Relaxed point defects in CsYHgTe3 (Cmcm)

Each is one defect in a periodic cell, named by the atoms that it adds and removes. Nearby atoms may have rearranged, and its site needn't be the most stable one. Unless it was free, the lattice is the bulk crystal's, which may come from another functional.

Te in place of one Y atom (Cs8Hg8Te25Y7, charge -3), relaxed in r2SCAN+rVV10:
48
Lattice="6.7257 8.3429 0 4.4838 0 11.7564 11.2095 -8.3429 0" pbc="T T T"
Y 4.421 0.043 0.001
Y 8.92 0.079 0.04
Y 13.419 0.113 0.159
Te 6.714 2.175 0.443
Te 2.232 2.026 0.452
Te 11.14 2.188 0.525
Te 8.768 -6.068 0.592
Cs 11.3 -4.2 2.789
Hg 2.016 0.626 2.764
Hg 6.765 0.726 2.822
Hg 15.925 0.739 2.812
Cs 8.991 4.269 2.805
Cs 15.629 -4.221 2.881
Te 4.512 -1.048 2.925
Cs 6.747 -4.093 3.048
Te 9.044 -1.046 2.973
Hg 11.273 0.841 2.966
Te 13.469 -0.972 3.107
Te 17.895 -1.228 3.205
Te 6.837 2.175 5.206
Te 13.458 -6.229 5.274
Te 11.224 2.221 5.397
Te 15.785 2.155 5.375
Y 17.998 0.045 5.933
Y 4.556 0.126 5.852
Y 9.011 0.072 5.913
Y 13.514 0.15 5.946
Te 6.802 -1.979 6.416
Te 11.277 -2.003 6.38
Te 15.654 -2.03 6.42
Te 9.1 6.336 6.38
Cs 6.817 4.187 8.368
Te 4.624 1.365 8.594
Cs 9.185 -4.22 8.73
Cs 11.396 4.17 8.725
Hg 11.235 -0.683 8.848
Te 9.04 1.18 8.799
Cs 13.435 -4.176 8.851
Hg 15.806 -0.771 8.904
Hg 20.691 -0.772 8.901
Te 18.14 0.908 8.928
Te 13.545 1.137 8.872
Hg 6.623 -0.566 8.958
Te 13.806 6.079 11.081
Te 11.244 -2.065 11.261
Te 15.46 -2.089 11.322
Te 10.26 6.533 11.333
Te 18.819 -2.662 11.52

Te in place of one Y atom (Cs8Hg8Te25Y7, charge -2, atomic moments summing to 0.6 μB), loosely relaxed in r2SCAN+rVV10:
48
Lattice="6.7257 8.3429 0 4.4838 0 11.7564 11.2095 -8.3429 0" pbc="T T T"
Y 13.565 -0.307 0.003
Y 9.006 0.007 0.006
Te 2.334 2.241 0.349
Te 8.744 -6.238 0.524
Te 11.314 1.991 0.471
Te 6.796 2.122 0.481
Cs 11.246 -4.221 2.792
Hg 2.153 0.881 2.768
Cs 9.044 4.219 2.766
Te 9.048 -1.113 2.94
Te 4.482 -0.976 2.894
Hg 6.807 0.716 2.879
Hg 15.814 0.77 2.936
Cs 6.687 -4.101 3.006
Te 13.494 -1.095 3.029
Te 17.998 -1.048 3.038
Hg 11.29 0.767 2.957
Cs 4.626 4.13 3.316
Te 13.454 -6.2 5.326
Te 6.92 2.112 5.289
Te 11.231 2.152 5.389
Te 15.723 2.174 5.392
Y 9.03 -0.023 5.891
Y 4.575 0.105 5.859
Y 13.479 0.082 5.876
Y 17.975 0.054 5.865
Te 11.281 -2.083 6.377
Te 6.754 -2.044 6.421
Te 15.675 -2.025 6.393
Te 9.062 6.324 6.379
Cs 6.772 4.281 8.534
Te 4.611 1.379 8.57
Hg 20.388 -0.552 8.731
Cs 13.408 -4.19 8.813
Cs 9.025 -4.141 8.795
Hg 11.21 -0.71 8.822
Hg 15.649 -0.737 8.848
Te 9.022 1.148 8.767
Te 13.461 1.143 8.832
Hg 6.605 -0.601 8.917
Te 17.936 1.02 8.877
Cs 11.184 4.317 8.997
Te 15.596 -2.185 11.221
Te 13.67 6.221 11.187
Te 11.26 -2.074 11.255
Te 21.128 -0.943 11.356
Te 19.506 -3.249 11.71
Y 8.969 0.047 11.706

Te in place of one Hg atom (Cs8Hg7Te25Y8, charge +2), relaxed in r2SCAN+rVV10:
48
Lattice="6.7257 8.3429 0 4.4838 0 11.7564 11.2095 -8.3429 0" pbc="T T T"
Te 9.019 -6.171 0.426
Te 6.693 2.128 0.427
Te 2.242 2.127 0.511
Te 11.177 1.966 0.691
Cs 11.303 -4.022 2.935
Te 4.466 -1.11 2.918
Te 17.937 -1.071 2.947
Te 8.566 -1.049 2.905
Te 11.214 0.233 2.929
Hg 2.247 0.733 2.941
Hg 6.425 0.983 2.932
Hg 16.063 1.086 2.928
Cs 13.468 4.074 2.933
Cs 8.887 4.194 2.945
Cs 15.68 -4.189 2.955
Te 13.895 -0.96 2.957
Te 11.193 1.94 5.186
Te 13.469 -6.212 5.37
Te 6.717 2.117 5.43
Te 15.751 2.159 5.446
Y 4.438 0.005 5.88
Y 17.996 0.026 5.876
Y 8.797 -0.104 5.954
Y 13.633 -0.05 5.97
Te 11.236 -2.064 6.263
Te 6.631 -2.179 6.354
Te 8.95 6.23 6.393
Te 15.777 -2.114 6.459
Cs 8.97 -4.13 8.724
Hg 11.19 -0.759 8.735
Cs 13.491 -4.141 8.783
Hg 6.692 -0.793 8.795
Hg 20.195 -0.766 8.832
Te 4.494 1.074 8.811
Te 8.949 1.072 8.766
Te 13.45 1.118 8.818
Cs 17.941 -4.168 8.904
Hg 15.736 -0.729 8.893
Te 17.96 1.125 8.85
Cs 11.179 4.184 8.851
Te 11.13 -2.152 11.169
Te 13.464 6.22 11.244
Te 20.242 -2.133 11.277
Te 15.698 -2.048 11.358
Y 13.275 -0.081 11.658
Y 4.533 0.016 11.74
Y 18.106 -0.04 11.666
Y 8.916 0.012 11.755

Cs in place of one Te atom (Cs9Hg8Te23Y8, charge +1), loosely relaxed in r2SCAN+rVV10:
48
Lattice="6.7257 8.3429 0 4.4838 0 11.7564 11.2095 -8.3429 0" pbc="T T T"
Y 6.726 8.274 0.012
Y 8.921 0.005 0.061
Y 13.409 -0.027 0.061
Te 2.292 2.02 0.44
Te 8.908 -6.33 0.493
Te 11.195 2.092 0.535
Te 6.733 2.105 0.595
Cs 11.203 -4.229 2.25
Cs 6.705 -4.082 2.786
Cs 15.675 -4.158 2.9
Hg 2.232 0.798 2.927
Te 4.487 -1.052 2.99
Te 17.936 -1.07 2.999
Hg 6.752 0.747 3.022
Hg 15.686 0.711 2.958
Hg 11.216 0.836 2.994
Cs 8.97 4.193 2.961
Te 9.041 -1.068 3.137
Te 13.392 -1.059 3.127
Te 15.763 2.213 5.345
Te 13.506 -6.279 5.421
Te 6.629 2.22 5.415
Te 11.228 2.233 5.417
Cs 11.312 -3.257 5.681
Y 4.517 -0.043 5.925
Y 17.944 -0.008 5.931
Y 8.855 0.31 6.023
Y 13.543 0.321 6.044
Te 6.89 -2.05 6.441
Te 15.524 -2.022 6.412
Te 8.947 6.248 6.404
Hg 11.2 -0.848 8.099
Cs 17.895 -4.128 8.809
Hg 15.628 -0.574 8.8
Cs 11.215 4.241 8.848
Hg 20.159 -0.763 8.867
Hg 6.81 -0.711 8.901
Te 4.487 1.039 8.857
Te 17.957 1.12 8.857
Te 8.965 1.194 8.924
Te 13.409 1.201 8.947
Cs 13.558 -4.198 9.011
Cs 15.649 4.184 9.017
Te 11.266 -2.003 11.035
Te 15.687 -2.029 11.193
Te 20.136 -2.136 11.3
Te 13.457 6.225 11.319
Y 9.053 -0.052 11.744

Cs in place of one Te atom (Cs9Hg8Te23Y8, charge +3), loosely relaxed in r2SCAN+rVV10:
48
Lattice="6.7257 8.3429 0 4.4838 0 11.7564 11.2095 -8.3429 0" pbc="T T T"
Y 4.405 -0.14 0.091
Y 9.035 -0.053 0.12
Te 2.276 2.018 0.391
Te 6.713 1.983 0.43
Te 8.937 -6.254 0.483
Te 11.196 2.088 0.543
Cs 11.315 -4.197 2.43
Cs 4.449 4.227 2.714
Hg 6.648 0.682 2.888
Hg 2.235 0.829 2.906
Hg 15.809 0.798 2.923
Cs 8.932 4.125 2.934
Cs 13.385 4.167 2.923
Te 4.418 -1.12 2.986
Te 17.963 -1.054 2.973
Hg 11.211 0.781 2.964
Te 8.987 -1.122 3.072
Te 13.503 -0.992 3.069
Te 6.475 2.262 5.248
Te 15.965 2.412 5.283
Te 13.477 -6.151 5.352
Te 11.179 1.831 5.541
Y 8.542 0.311 5.796
Y 13.875 0.456 5.802
Y 4.391 -0.014 5.901
Y 18.027 0.048 5.886
Cs 11.399 -2.786 5.993
Te 15.581 -1.995 6.34
Te 6.781 -2.106 6.353
Te 8.924 6.237 6.374
Cs 17.93 -4.135 8.774
Hg 15.826 -0.739 8.804
Hg 20.172 -0.729 8.813
Te 4.528 1.026 8.809
Te 8.802 1.024 8.762
Te 13.541 1.098 8.794
Te 17.966 1.167 8.825
Cs 11.131 4.137 8.792
Hg 6.623 -0.952 8.875
Cs 13.664 -4.244 9.023
Cs 15.603 4.161 9.067
Hg 11.183 -0.163 9.382
Te 11.259 -2.191 11.233
Te 15.756 -2.056 11.247
Te 20.145 -2.1 11.234
Te 13.371 6.146 11.341
Y 17.955 0.02 11.753
Y 11.18 8.3 11.752

Cs in place of one Te atom (Cs9Hg8Te23Y8, charge -1), loosely relaxed in r2SCAN+rVV10:
48
Lattice="6.7257 8.3429 0 4.4838 0 11.7564 11.2095 -8.3429 0" pbc="T T T"
Y 13.437 -0.126 0.017
Y 6.691 8.276 0.034
Te 11.21 2.02 0.534
Te 2.247 2.085 0.455
Te 8.883 -6.448 0.562
Te 6.756 2.128 0.574
Cs 11.055 -4.351 2.43
Cs 6.754 -4.151 2.839
Te 13.324 -1.217 2.931
Hg 2.252 0.766 2.898
Cs 4.508 4.213 2.886
Te 6.912 7.133 2.899
Te 4.518 -1.053 2.975
Hg 6.781 0.727 2.994
Hg 11.251 0.698 2.96
Cs 9.076 4.102 2.978
Te 9.011 -1.089 3.148
Hg 15.754 0.687 3.28
Te 13.532 -6.227 5.358
Te 11.274 2.08 5.406
Te 6.655 2.203 5.398
Cs 11.807 -2.974 5.66
Y 17.788 0.218 5.671
Y 13.975 0.662 5.711
Y 4.46 -0.019 5.922
Te 15.988 2.819 5.91
Y 8.825 0.222 6.061
Te 15.52 -1.932 6.328
Te 8.845 6.355 6.325
Te 6.778 -2.039 6.43
Hg 10.866 -0.975 8.203
Cs 17.811 -4.04 8.714
Hg 20.164 -0.798 8.846
Hg 15.58 -0.652 8.823
Te 13.287 1.022 8.797
Te 17.934 0.997 8.835
Te 4.463 1.056 8.849
Cs 11.23 4.239 8.759
Hg 6.812 -0.688 8.878
Te 8.86 1.318 8.937
Cs 13.414 -4.291 9.129
Cs 15.572 4.14 9.256
Te 15.639 -2.109 11.222
Te 11.195 -2.015 11.175
Te 20.183 -2.219 11.254
Te 13.446 6.269 11.299
Y 9.01 0.02 11.745
Y 13.396 -0.002 11.694

Cs in place of one Te atom (Cs9Hg8Te23Y8, charge -3), loosely relaxed in r2SCAN+rVV10:
48
Lattice="6.7257 8.3429 0 4.4838 0 11.7564 11.2095 -8.3429 0" pbc="T T T"
Y 8.904 -0.054 0.034
Y 6.713 8.269 0.011
Y 13.455 -0.155 0.123
Te 8.898 -6.37 0.249
Te 2.229 2.11 0.389
Te 11.205 1.982 0.59
Te 6.732 2.059 0.567
Cs 10.931 -4.463 2.448
Cs 6.605 -4.045 2.748
Te 4.452 -0.924 2.833
Cs 4.567 4.149 2.842
Te 13.277 -1.472 2.896
Hg 2.149 0.779 2.865
Te 17.682 -0.753 3.039
Hg 11.321 0.612 3.006
Hg 6.822 0.758 3.029
Te 9.009 -1.098 3.127
Hg 15.042 1.17 3.074
Cs 8.957 4.199 3.087
Te 13.593 -6.201 5.377
Te 11.184 1.961 5.43
Te 6.656 2.203 5.459
Cs 11.662 -2.963 5.658
Y 4.533 -0.09 5.814
Y 13.901 0.633 5.77
Y 17.989 0.18 5.926
Te 16.103 2.609 5.918
Te 6.694 -2.151 6.074
Te 15.535 -1.909 6.297
Y 8.708 0.177 6.391
Te 8.889 6.296 6.352
Hg 10.83 -1.009 8.3
Cs 17.867 -4.083 8.758
Hg 15.512 -0.663 8.82
Te 4.701 0.82 8.792
Te 13.29 1.048 8.845
Cs 11.506 4.561 8.793
Cs 13.566 -4.348 8.913
Hg 7.385 -0.962 8.898
Hg 20.251 -0.734 8.867
Te 17.938 0.955 8.931
Te 9.323 1.763 8.929
Cs 15.562 4.083 9.283
Te 11.218 -2.065 11.153
Te 15.649 -2.146 11.201
Te 20.184 -2.219 11.259
Y 8.911 0.017 11.429
Te 13.365 6.178 11.641

Cs in place of one Te atom (Cs9Hg8Te23Y8, charge -2, atomic moments summing to 0.6 μB), loosely relaxed in r2SCAN+rVV10:
48
Lattice="6.7257 8.3429 0 4.4838 0 11.7564 11.2095 -8.3429 0" pbc="T T T"
Y 17.904 -0.03 0.019
Y 13.449 -0.15 0.106
Te 8.889 -6.358 0.26
Te 2.252 2.113 0.44
Te 11.202 1.992 0.572
Te 6.768 2.093 0.581
Cs 10.938 -4.438 2.448
Cs 6.65 -4.088 2.774
Te 13.259 -1.439 2.895
Te 4.47 -0.972 2.917
Hg 2.167 0.781 2.897
Cs 4.544 4.173 2.874
Te 17.751 -0.828 3.01
Hg 11.293 0.613 2.98
Hg 6.809 0.756 3.028
Cs 8.961 4.236 3.01
Te 8.991 -1.104 3.146
Hg 15.147 1.107 3.067
Te 13.605 -6.218 5.397
Te 11.219 2.012 5.395
Te 6.677 2.205 5.447
Cs 11.728 -2.987 5.665
Y 13.929 0.635 5.728
Y 4.527 -0.058 5.884
Y 17.983 0.164 5.912
Te 16.125 2.62 5.904
Te 6.747 -2.14 6.214
Y 8.769 0.173 6.222
Te 15.549 -1.91 6.294
Te 8.92 6.293 6.362
Hg 10.798 -1.044 8.278
Cs 17.851 -4.052 8.758
Hg 15.529 -0.665 8.818
Te 4.633 0.928 8.813
Te 13.269 1.01 8.816
Cs 11.402 4.4 8.785
Cs 13.507 -4.299 8.939
Hg 7.196 -0.836 8.862
Hg 20.252 -0.751 8.873
Te 17.942 0.948 8.923
Te 9.131 1.553 8.958
Cs 15.557 4.085 9.245
Te 15.646 -2.142 11.207
Te 11.201 -2.047 11.163
Te 20.204 -2.212 11.271
Te 13.426 6.245 11.457
Y 8.978 0.031 11.628
Y 13.403 -0.046 11.748

Cs in place of one Y atom (Cs9Hg8Te24Y7, charge -2), relaxed in r2SCAN+rVV10:
48
Lattice="6.7257 8.3429 0 4.4838 0 11.7564 11.2095 -8.3429 0" pbc="T T T"
Y 13.408 -0.032 0.065
Te 6.802 2.13 0.471
Te 11.145 2.114 0.503
Te 2.617 2.335 0.585
Te 8.579 -6.05 0.655
Te 4.476 -1.083 2.834
Cs 11.198 -4.258 2.859
Te 8.994 -1.113 2.927
Hg 6.744 0.717 2.868
Hg 15.738 0.733 2.907
Hg 2.186 0.806 2.861
Hg 11.23 0.766 2.93
Cs 8.954 4.212 2.884
Te 13.425 -1.118 3.003
Cs 15.798 -4.085 3.065
Cs 13.36 4.216 3.092
Te 17.948 -1.072 3.244
Te 6.766 2.076 5.298
Te 13.462 -6.213 5.371
Te 11.186 2.103 5.389
Te 15.69 2.107 5.405
Y 4.461 -0.036 5.735
Y 8.962 -0.03 5.859
Y 13.46 0.037 5.894
Y 17.96 0.043 6.018
Te 6.731 -2.1 6.347
Te 11.236 -2.094 6.363
Te 8.959 6.219 6.381
Te 15.656 -2.07 6.455
Te 4.47 1.07 8.512
Cs 9.067 -4.213 8.651
Te 8.995 1.125 8.75
Cs 6.616 4.087 8.681
Hg 11.192 -0.758 8.822
Hg 6.686 -0.729 8.845
Te 13.426 1.123 8.824
Cs 13.467 -4.207 8.868
Hg 20.228 -0.806 8.891
Hg 15.675 -0.711 8.884
Te 17.944 1.089 8.918
Cs 11.222 4.264 8.889
Te 13.85 6.047 11.092
Te 19.793 -2.34 11.162
Te 11.279 -2.106 11.249
Te 15.614 -2.125 11.279
Y 9.011 0.035 11.686
Y 13.453 0.005 11.754
Cs 11.209 8.332 11.754

Cs in place of one Hg atom (Cs9Hg7Te24Y8, charge -1), loosely relaxed in r2SCAN+rVV10:
48
Lattice="6.7257 8.3429 0 4.4838 0 11.7564 11.2095 -8.3429 0" pbc="T T T"
Y 4.592 -0.068 0.033
Te 9.01 -6.167 0.429
Te 2.367 2.102 0.452
Te 6.877 1.968 0.601
Cs 11.276 -4.249 2.925
Cs 15.561 -4.019 2.891
Te 13.162 -0.831 2.919
Te 17.731 -0.739 2.896
Hg 2.271 0.8 2.91
Hg 15.321 0.954 2.909
Cs 8.303 4.71 2.915
Te 8.979 -1.331 2.982
Te 4.411 -1.188 2.957
Hg 6.764 0.432 2.96
Cs 10.176 1.894 2.974
Cs 13.33 4.08 2.985
Te 6.863 2.031 5.295
Te 13.565 -6.242 5.367
Te 15.745 2.121 5.403
Y 4.572 -0.013 5.864
Y 13.47 -0.011 5.874
Y 17.988 0.003 5.872
Y 9.103 -0.11 5.965
Te 11.375 2.057 6.04
Te 15.785 -2.146 6.312
Te 9.061 6.214 6.331
Te 11.285 -2.228 6.369
Te 6.746 -2.135 6.409
Cs 8.943 -4.188 8.681
Te 18.029 1.034 8.73
Cs 6.879 4.114 8.696
Cs 13.516 -4.182 8.799
Hg 11.263 -0.905 8.828
Hg 15.825 -0.878 8.813
Hg 6.721 -0.778 8.845
Hg 20.226 -0.782 8.77
Te 4.532 1.103 8.777
Te 13.538 0.857 8.858
Te 9.019 0.963 8.893
Cs 11.302 4.101 9.069
Te 15.877 -2.273 11.237
Te 20.256 -2.077 11.248
Te 11.264 -2.22 11.294
Te 13.489 6.256 11.308
Y 15.724 -8.269 11.707
Y 13.624 -0.196 11.722
Y 17.959 0.031 11.74
Te 15.829 2.044 11.672

Y in place of one Te atom (Cs8Hg8Te23Y9, charge +1), relaxed in r2SCAN+rVV10:
48
Lattice="6.7257 8.3429 0 4.4838 0 11.7564 11.2095 -8.3429 0" pbc="T T T"
Y 13.469 0.113 0.014
Y 0.097 -0.008 0.217
Te 11.169 2.207 0.432
Te 9.065 -6.187 0.523
Te 6.589 2.052 0.615
Te 2.484 1.911 0.773
Hg 6.139 -0.894 2.059
Te 8.991 -1.232 2.802
Cs 11.349 -4.238 2.914
Te 13.347 -0.846 2.931
Hg 10.981 0.89 2.875
Y 4.563 1.383 2.928
Cs 8.806 4.051 2.906
Cs 15.546 -3.606 3.039
Hg 15.744 0.832 2.968
Cs 13.398 4.065 2.991
Te 18.019 -1.044 3.07
Hg 2.968 -0.905 3.758
Te 6.544 1.924 5.133
Te 13.632 -6.294 5.232
Te 11.076 2.127 5.362
Te 15.73 2.186 5.402
Y 8.87 -0.071 5.643
Y 13.432 0.098 5.867
Y 17.963 0.121 5.947
Te 11.201 -2.062 6.229
Y 4.45 -0.006 6.332
Te 6.617 -2.154 6.369
Te 15.714 -1.965 6.398
Te 8.893 6.218 6.612
Te 8.889 1.094 8.548
Cs 13.535 -4.15 8.581
Hg 11.231 -0.656 8.616
Cs 8.977 -4.108 8.696
Hg 6.7 -0.835 8.835
Hg 15.701 -0.663 8.84
Te 13.436 1.185 8.783
Te 17.953 1.216 8.854
Cs 17.937 -4.164 9.034
Hg 20.144 -0.635 8.987
Cs 11.141 4.164 9.015
Te 4.543 1.125 9.085
Te 11.31 -2.135 11.006
Te 15.714 -2.009 11.256
Y 9.015 -0.033 11.307
Te 13.534 6.203 11.305
Te 20.192 -2.031 11.384
Y 13.475 0.072 11.687

Y in place of one Te atom (Cs8Hg8Te23Y9, charge +3), relaxed in r2SCAN+rVV10:
48
Lattice="6.7257 8.3429 0 4.4838 0 11.7564 11.2095 -8.3429 0" pbc="T T T"
Y 6.742 8.251 0.013
Y 4.53 -0.182 0.076
Te 11.143 2.08 0.429
Te 8.937 -6.313 0.491
Te 2.314 1.955 0.464
Te 6.757 1.979 0.617
Cs 11.362 -4.281 2.421
Hg 11.196 0.619 2.676
Cs 13.398 4.137 2.736
Cs 4.46 4.169 2.808
Te 17.949 -1.097 3.008
Hg 2.265 0.753 2.956
Hg 15.964 0.924 2.986
Cs 8.964 4.081 3.009
Te 4.464 -1.168 3.057
Hg 6.516 0.787 3.075
Te 13.562 -1.038 3.249
Te 8.973 -1.221 3.326
Y 11.304 -1.466 5.103
Te 16.075 2.534 5.313
Te 13.488 -6.144 5.362
Te 11.207 1.55 5.441
Te 6.49 2.298 5.431
Y 18.087 0.054 5.882
Y 4.366 -0.005 5.962
Y 14.089 0.544 6.08
Y 8.427 0.264 6.217
Te 15.679 -1.95 6.426
Te 8.924 6.211 6.439
Te 6.653 -2.114 6.479
Hg 11.062 -1.253 8.127
Te 17.969 1.155 8.827
Cs 13.555 -4.173 8.857
Cs 17.928 -4.196 8.902
Hg 20.162 -0.779 8.884
Hg 15.681 -0.621 8.897
Te 4.465 1.036 8.886
Te 13.312 1.047 8.889
Cs 15.592 4.135 8.918
Cs 11.137 4.155 8.93
Hg 6.731 -0.795 8.976
Te 9.001 1.019 8.988
Te 11.247 -2.135 11.047
Te 15.713 -2.071 11.28
Te 20.106 -2.113 11.334
Te 13.419 6.118 11.36
Y 17.924 0.025 11.623
Y 13.381 -0.084 11.685

Y in place of one Te atom (Cs8Hg8Te23Y9, charge +5), loosely relaxed in r2SCAN+rVV10:
48
Lattice="6.7257 8.3429 0 4.4838 0 11.7564 11.2095 -8.3429 0" pbc="T T T"
Y 13.388 -0.269 0.093
Y 6.587 8.048 0.238
Te 15.602 1.86 0.534
Te 10.948 2.177 0.507
Te 6.312 1.724 0.619
Te 2.19 1.792 0.58
Hg 8.78 2.255 2.189
Cs 6.959 -4.301 2.821
Te 9.022 -1.066 2.828
Cs 11.119 -4.246 2.862
Hg 11.552 0.786 2.931
Hg 12.965 -7.6 3.047
Cs 15.558 -4.294 2.978
Te 13.444 -1.24 3.011
Hg 15.685 0.604 3.001
Te 17.876 -1.365 3.134
Y 6.458 0.287 3.246
Cs 10.044 5.335 3.223
Te 7.517 2.575 4.661
Te 13.381 -6.29 5.413
Te 15.709 2.019 5.387
Te 11.46 2.155 5.354
Y 9.29 0.076 5.709
Te 6.356 -1.527 5.773
Y 13.503 -0.111 5.919
Y 17.723 -0.114 6.081
Te 11.169 -2.189 6.303
Te 15.603 -2.271 6.469
Y 3.857 -0.07 6.513
Te 8.695 6.072 6.665
Te 8.777 1.029 8.54
Cs 15.499 4.133 8.529
Hg 11.113 -0.864 8.743
Hg 6.464 -0.704 8.677
Te 13.304 1.008 8.825
Cs 13.264 -4.246 8.862
Hg 15.538 -0.896 8.88
Cs 11.007 4.008 8.884
Cs 17.695 -4.316 9.027
Te 17.723 1.012 9.012
Hg 19.865 -0.892 9.106
Te 15.442 -7.317 9.15
Te 13.295 6.046 11.024
Te 10.939 -2.271 11.21
Y 8.718 -0.199 11.224
Te 15.513 -2.225 11.324
Te 20.03 -2.373 11.416
Y 13.25 -0.23 11.562

Y in place of one Te atom (Cs8Hg8Te23Y9, charge -1), loosely relaxed in r2SCAN+rVV10:
48
Lattice="6.7257 8.3429 0 4.4838 0 11.7564 11.2095 -8.3429 0" pbc="T T T"
Y 17.877 0.023 0.01
Y 13.398 -0.113 0.072
Te 2.348 2.055 0.305
Te 6.65 2.225 0.308
Te 8.802 -6.371 0.419
Te 11.139 1.865 0.779
Cs 11.181 -4.582 2.209
Hg 7.527 0.741 2.841
Hg 2.325 0.759 2.817
Cs 4.636 4.174 2.789
Cs 13.299 4.227 2.864
Te 4.635 -0.82 2.974
Te 17.833 -0.73 3.027
Hg 10.979 0.227 3.022
Cs 8.947 4.334 2.996
Hg 15.202 0.994 3.185
Te 13.242 -1.645 3.474
Te 9.447 -1.994 3.895
Te 13.435 -5.886 5.323
Te 11.182 1.973 5.312
Te 6.554 2.385 5.422
Y 11.57 -3.34 5.529
Y 13.824 0.494 5.733
Y 8.602 0.231 5.755
Y 4.483 0.22 5.866
Y 17.914 0.31 5.922
Te 16.113 2.878 5.854
Te 8.874 6.526 6.346
Te 6.502 -2.012 6.422
Te 15.68 -1.883 6.402
Hg 11.313 -1.353 7.874
Te 9.134 0.806 8.698
Te 13.297 0.978 8.744
Cs 11.127 4.164 8.74
Cs 6.796 4.178 8.758
Hg 6.738 -0.74 8.884
Hg 20.185 -0.71 8.895
Hg 15.659 -0.648 8.878
Te 4.47 1.127 8.861
Te 17.922 1.111 9.002
Cs 13.52 -4.204 9.057
Cs 15.487 4.063 9.34
Te 11.228 -2.094 11.208
Te 20.148 -2.151 11.294
Te 15.608 -2.061 11.297
Te 13.378 6.287 11.358
Y 9.078 -0.012 11.698
Y 13.247 0.084 11.655

Y in place of one Te atom (Cs8Hg8Te23Y9, charge -3), loosely relaxed in r2SCAN+rVV10:
48
Lattice="6.7257 8.3429 0 4.4838 0 11.7564 11.2095 -8.3429 0" pbc="T T T"
Te 6.584 2.288 0.235
Te 2.265 1.921 0.331
Te 8.854 -6.41 0.537
Te 11.19 1.912 0.805
Cs 11.307 -4.584 2.333
Te 17.71 -1.065 2.837
Te 4.77 -0.94 2.823
Hg 7.486 0.772 2.784
Cs 4.403 4.07 2.755
Cs 13.379 4.145 2.948
Cs 8.972 4.328 2.943
Hg 11.112 0.191 3.014
Hg 2.257 0.794 3.177
Hg 15.317 0.81 3.256
Te 13.232 -1.666 3.718
Te 9.424 -1.939 3.865
Te 11.195 1.962 5.321
Te 6.51 2.436 5.318
Y 18.075 0.488 5.508
Y 4.262 0.369 5.574
Y 11.461 -3.272 5.705
Y 8.539 0.271 5.711
Y 13.899 0.507 5.819
Te 16.027 2.935 5.819
Te 13.449 -5.436 5.922
Te 8.837 6.558 6.209
Te 6.357 -1.883 6.286
Te 15.921 -1.714 6.419
Hg 11.383 -1.387 8.08
Cs 11.112 4.183 8.627
Te 9.091 0.81 8.652
Cs 6.764 4.1 8.732
Hg 6.723 -0.8 8.809
Hg 20.153 -0.716 8.767
Te 13.341 1.016 8.806
Te 4.465 1.053 8.777
Te 17.955 1.193 8.813
Hg 15.711 -0.652 8.94
Cs 13.652 -4.175 9.393
Cs 15.573 4.056 9.363
Te 20.063 -2.155 11.176
Te 11.267 -2.051 11.192
Te 13.388 6.212 11.27
Te 15.646 -1.973 11.426
Y 17.922 0.027 11.525
Y 9.033 -0.008 11.693
Y 13.236 0.172 11.72
Y 11.161 8.272 11.722

Y in place of one Te atom (Cs8Hg8Te23Y9, charge +2, atomic moments summing to 0.6 μB), relaxed in r2SCAN+rVV10:
48
Lattice="6.7257 8.3429 0 4.4838 0 11.7564 11.2095 -8.3429 0" pbc="T T T"
Y 11.268 -8.316 0.135
Te 11.144 2.183 0.447
Te 9.026 -6.181 0.489
Te 2.45 1.964 0.721
Te 6.581 1.999 0.659
Hg 6.229 -0.696 2.278
Cs 11.338 -4.261 2.92
Te 9.001 -1.258 2.861
Te 13.308 -0.842 2.931
Hg 10.967 0.91 2.907
Hg 15.679 0.871 2.946
Y 4.47 1.607 2.929
Cs 8.821 4.064 2.928
Cs 15.595 -3.48 2.99
Te 18.052 -0.965 3.008
Cs 13.376 4.078 2.982
Hg 2.973 -0.83 3.61
Te 6.579 1.869 5.065
Te 13.651 -6.322 5.21
Te 11.095 2.122 5.399
Te 15.727 2.167 5.403
Y 8.926 -0.088 5.726
Y 13.436 0.078 5.892
Y 17.939 0.086 5.924
Te 11.225 -2.096 6.287
Y 4.517 -0.038 6.273
Te 6.667 -2.179 6.381
Te 15.714 -2.004 6.394
Te 8.946 6.218 6.477
Te 8.909 1.07 8.616
Cs 13.522 -4.147 8.677
Hg 11.206 -0.741 8.708
Cs 8.974 -4.16 8.755
Hg 6.708 -0.846 8.838
Hg 15.709 -0.681 8.839
Te 13.416 1.127 8.818
Te 17.965 1.175 8.821
Cs 17.955 -4.158 8.943
Hg 20.183 -0.665 8.892
Te 4.546 1.129 8.999
Cs 11.157 4.144 8.976
Te 11.239 -2.137 11.158
Te 15.719 -2.041 11.257
Te 20.192 -2.027 11.316
Te 13.476 6.203 11.315
Y 8.961 -0.058 11.365
Y 13.49 0.018 11.706
Y 17.94 0.1 11.743

Y in place of one Te atom (Cs8Hg8Te23Y9, charge +4, atomic moments summing to 0.5 μB), relaxed in r2SCAN+rVV10:
48
Lattice="6.7257 8.3429 0 4.4838 0 11.7564 11.2095 -8.3429 0" pbc="T T T"
Y 13.367 -0.22 0.066
Y 17.793 -0.187 0.205
Te 15.552 1.924 0.541
Te 6.334 1.78 0.563
Te 2.181 1.856 0.646
Te 10.867 2.166 0.569
Hg 8.683 2.11 2.278
Te 8.905 -1.129 2.833
Cs 11.137 -4.304 2.885
Cs 13.632 3.982 2.863
Cs 15.692 -4.117 2.995
Te 13.448 -1.225 2.987
Hg 15.795 0.611 2.993
Hg 11.513 0.734 2.96
Te 18.107 -1.129 3.079
Hg 2.913 0.552 3.075
Y 6.239 0.208 3.169
Cs 9.981 5.17 3.221
Te 7.355 2.432 4.739
Te 13.308 -6.23 5.374
Te 15.616 2.028 5.391
Te 11.331 2.093 5.378
Y 9.156 -0.004 5.726
Te 6.349 -1.657 5.814
Y 13.446 -0.134 5.915
Y 17.727 -0.064 5.981
Te 11.112 -2.211 6.344
Y 3.869 -0.004 6.344
Te 15.606 -2.247 6.452
Te 8.702 6.131 6.627
Hg 6.438 -0.794 8.642
Te 8.741 0.996 8.571
Cs 15.446 4.132 8.588
Hg 11.042 -0.876 8.79
Te 13.27 0.975 8.832
Cs 11.002 4.029 8.843
Cs 13.269 -4.229 8.876
Hg 15.563 -0.873 8.869
Cs 17.749 -4.282 9.009
Te 17.724 1.045 8.975
Te 15.498 -7.292 9.05
Hg 19.924 -0.813 9.065
Te 13.246 6.063 11.057
Te 10.875 -2.253 11.289
Te 15.509 -2.205 11.324
Y 8.64 -0.143 11.313
Te 20.042 -2.286 11.392
Y 13.219 -0.248 11.588
